Relaxed surfaces of CoNiAl2 (Fm-3m)

Miller indices refer to the conventional cell with roughly a = 5.7 Å. A slab's termination, or an adsorbate's site, needn't be the most stable one. Unless it was free, the lattice is the bulk crystal's, which may come from another functional.

A (110) slab (12 Al, 6 Co and 6 Ni atoms, net moment 7.3 μB), relaxed in r2SCAN:
24
Lattice="4.0451 0 0 0 5.7207 0 0 0 24.1328" pbc="T T F"
Al 2.023 1.44 6.962
Al 2.023 4.281 6.962
Co 0 0 7.055
Ni 0 2.86 7.101
Al 0 1.425 9.025
Co 2.023 2.86 9.048
Al 0 4.296 9.025
Ni 2.023 0 9.059
Co 0 0 11.057
Al 2.023 1.43 11.056
Ni 0 2.86 11.05
Al 2.023 4.291 11.056
Ni 2.023 0 13.082
Al 0 1.431 13.077
Co 2.023 2.86 13.075
Al 0 4.29 13.077
Co 0 0 15.085
Al 2.023 1.436 15.108
Ni 0 2.86 15.073
Al 2.023 4.285 15.108
Ni 2.023 0 17.031
Co 2.023 2.86 17.078
Al 0 1.421 17.171
Al 0 4.3 17.171

A (331) slab (32 Al, 16 Co and 16 Ni atoms, net moment 17.6 μB), relaxed in r2SCAN:
64
Lattice="8.0902 0 0 2.0226 8.8161 0 0 0 24.5193" pbc="T T F"
Ni 4.042 2.6 7.255
Al 1.974 1.388 7.364
Al 6.114 1.392 7.374
Co 4.047 0.014 7.725
Co 2.021 8.763 7.76
Al 8.074 7.395 7.945
Al 4.062 7.402 7.953
Ni 6.075 6.047 8.416
Ni 2.015 6.064 8.408
Al 4.043 4.654 8.54
Al 8.094 4.62 8.562
Co 2.053 3.285 8.971
Co 6.04 3.295 8.983
Al 8.089 1.897 9.227
Al 4.049 1.83 9.388
Ni 2.007 0.461 9.676
Ni 6.086 0.46 9.686
Al 2.023 7.885 9.982
Al 6.069 7.892 9.962
Co 4.046 6.487 10.292
Co 8.091 6.492 10.295
Al 2.024 5.103 10.596
Al 6.068 5.101 10.618
Ni 8.091 3.708 10.921
Ni 4.045 3.72 10.962
Al 2.018 2.328 11.252
Al 6.073 2.328 11.267
Co 4.043 0.92 11.644
Co 8.093 0.932 11.603
Al 4.042 8.345 11.933
Al 8.094 8.355 11.945
Ni 2.022 6.954 12.264
Ni 6.068 6.966 12.256
Al 4.048 5.575 12.586
Al 8.087 5.565 12.574
Co 2.025 4.184 12.875
Co 6.064 4.172 12.917
Al 4.05 2.776 13.268
Al 8.085 2.776 13.252
Ni 2.023 1.384 13.557
Ni 6.067 1.396 13.598
Al 0 0.003 13.901
Al 4.044 0.001 13.923
Co 4.044 7.433 14.228
Co 8.09 7.428 14.224
Al 6.067 6.036 14.537
Al 2.021 6.028 14.558
Ni 4.061 4.643 14.843
Ni 8.072 4.644 14.833
Al 2.018 3.274 15.131
Al 6.069 3.207 15.292
Co 4.015 1.819 15.548
Co 8.117 1.809 15.536
Al 2.025 0.45 15.98
Al 6.064 0.484 15.958
Ni 2.015 7.874 16.103
Ni 6.075 7.856 16.112
Al 4.029 6.518 16.567
Al 8.106 6.525 16.574
Co 2.02 5.091 16.794
Co 6.069 5.157 16.759
Al 8.044 3.712 17.145
Al 4.094 3.717 17.155
Ni 2.026 2.504 17.264

A (111) slab (16 Al, 8 Co and 8 Ni atoms, net moment 5.4 μB), relaxed in r2SCAN:
32
Lattice="4.0451 0 0 0 7.0063 0 0 0 27.2313" pbc="T T F"
Ni 0 2.344 7.305
Al 2.023 1.083 7.794
Al 0 4.712 7.825
Co 0 0.014 8.729
Co 2.023 3.462 8.656
Al 2.023 5.827 9.377
Al 0 2.331 9.562
Ni 2.023 1.141 10.344
Ni 0 4.689 10.317
Al 2.023 3.505 11.116
Al 0 7 11.143
Co 0 2.339 11.985
Co 2.023 5.833 11.953
Al 2.023 1.164 12.789
Al 0 4.675 12.791
Ni 2.023 3.505 13.605
Ni 0 7.004 13.626
Al 0 2.339 14.442
Al 2.023 5.835 14.44
Co 2.023 1.164 15.246
Co 0 4.676 15.278
Al 2.023 3.509 16.088
Al 0 7.005 16.115
Ni 0 2.362 16.887
Ni 2.023 5.82 16.914
Al 2.023 1.172 17.669
Al 0 4.683 17.855
Co 2.023 3.49 18.503
Co 0 0.041 18.575
Al 0 2.42 19.437
Al 2.023 5.797 19.406
Ni 2.023 1.16 19.926

A (210) slab (32 Al, 16 Co and 16 Ni atoms, net moment 20 μB), relaxed in r2SCAN:
64
Lattice="5.7207 0 0 0 12.7918 0 0 0 24.2534" pbc="T T F"
Al 1.418 1.774 7.086
Al 4.302 1.774 7.086
Co 2.86 6.584 7.742
Co 0 12.766 7.742
Ni 0 6.473 7.826
Ni 2.86 12.784 7.761
Al 1.438 4.564 8.215
Al 4.283 4.564 8.215
Al 1.44 10.843 8.232
Al 4.28 10.843 8.232
Ni 0 2.622 8.906
Co 2.86 2.639 8.852
Co 0 8.924 8.893
Ni 2.86 8.942 8.946
Al 1.427 0.647 9.586
Al 4.293 0.647 9.586
Al 1.434 7.06 9.621
Al 4.286 7.06 9.621
Co 0 5.116 10.217
Ni 2.86 5.106 10.241
Ni 0 11.51 10.219
Co 2.86 11.502 10.212
Al 1.434 3.203 10.826
Al 4.287 3.203 10.826
Al 1.427 9.586 10.805
Al 4.294 9.586 10.805
Co 0 1.294 11.501
Ni 2.86 1.287 11.491
Ni 0 7.689 11.528
Co 2.86 7.681 11.528
Al 1.431 5.758 12.137
Al 4.29 5.758 12.137
Al 1.429 12.151 12.116
Al 4.291 12.151 12.116
Co 0 10.227 12.725
Ni 2.86 10.219 12.725
Ni 0 3.829 12.762
Co 2.86 3.822 12.752
Al 1.426 1.914 13.427
Al 4.294 1.914 13.427
Al 1.434 8.323 13.448
Al 4.287 8.323 13.448
Ni 0 0.01 14.013
Co 2.86 0.001 14.036
Co 0 6.407 14.041
Ni 2.86 6.399 14.035
Al 1.426 10.849 14.632
Al 4.295 10.849 14.632
Al 1.433 4.469 14.667
Al 4.288 4.469 14.667
Ni 2.86 2.495 15.347
Ni 0 8.966 15.307
Co 0 2.478 15.401
Co 2.86 8.984 15.361
Al 1.422 0.553 16.038
Al 4.298 0.553 16.038
Al 1.42 7.065 16.022
Al 4.301 7.065 16.022
Ni 2.86 11.435 16.427
Ni 0 5.124 16.492
Co 2.86 5.143 16.511
Co 0 11.325 16.512
Al 1.442 3.343 17.168
Al 4.279 3.343 17.168
